Relaxed structures from a DFT study of a free-standing 0.48 nm diameter [110] nanowire of Cu (Fm-3m); 4 atoms per repeat

They can include metastable forms, forms that only their symmetry keeps from distorting, and reference structures, such as a clean host or a free molecule. Many lattices were held, and may come from another functional.

A wire (4 Cu atoms), relaxed in PBEsol:
4
Lattice="2.5284 0 0 0 14.6 0 0 -7.3 12.644" pbc="T F F"
Cu 0.025 4.351 5.254
Cu 1.288 2.301 5.437
Cu 1.291 4.999 7.208
Cu 0.027 2.95 7.39

A wire (4 Cu atoms), relaxed in r2SCAN:
4
Lattice="2.5284 0 0 0 14.6 0 0 -7.3 12.644" pbc="T F F"
Cu 0 4.394 5.271
Cu 1.264 2.333 5.391
Cu 1.264 4.967 7.253
Cu 0 2.906 7.373
